Relaxed structures: GeH on PtSe2

In the stack, the two sheets are strained by up to about 3% to share a cell.

The stack (Ge14H14Pt9Se18), relaxed in r2SCAN+rVV10:
55
Lattice="10.8267 0 0 -5.4134 9.3762 0 0 0 23.1704" pbc="T T F"
Se 0 2.082 6.956
Se 3.605 2.082 6.954
Se 7.22 2.083 6.955
Se -1.802 5.208 6.956
Se 1.803 5.211 6.956
Se 5.413 5.21 6.954
Se -3.612 8.333 6.956
Se -0.002 8.335 6.957
Se 3.607 8.338 6.955
Pt -0.001 0 8.328
Pt 7.217 0 8.329
Pt -1.803 3.124 8.328
Pt 1.802 3.126 8.326
Pt 5.412 3.124 8.321
Pt -3.608 6.25 8.327
Pt 0 6.252 8.331
Pt 3.609 6.254 8.325
Pt -1.808 9.375 8.328
Se 1.801 1.045 9.701
Se 5.405 1.041 9.695
Se 9.02 1.04 9.704
Se 0 4.171 9.702
Se 3.61 4.172 9.685
Se 7.217 4.161 9.692
Se -1.805 7.291 9.704
Se 1.805 7.295 9.701
Se 5.418 7.291 9.698
H 6.501 1.063 12.369
H -0.464 2.402 12.364
H 3.401 3.738 12.376
H 7.27 5.087 12.37
H 0.307 6.42 12.363
H 4.172 7.762 12.366
H -2.783 9.098 12.365
Ge 6.501 1.063 13.908
Ge -0.462 2.402 13.905
Ge 3.404 3.74 13.914
Ge 7.272 5.084 13.91
Ge 0.311 6.42 13.904
Ge 4.176 7.76 13.907
Ge -2.781 9.098 13.906
Ge 0.313 0.17 14.615
Ge 4.18 1.509 14.618
Ge 8.046 2.85 14.616
Ge 1.086 4.188 14.617
Ge 4.952 5.528 14.617
Ge -2.007 6.868 14.618
Ge 1.859 8.207 14.617
H 0.31 0.17 16.157
H 4.177 1.508 16.159
H 8.044 2.85 16.158
H 1.081 4.189 16.159
H 4.949 5.529 16.159
H -2.01 6.868 16.159
H 1.855 8.206 16.158
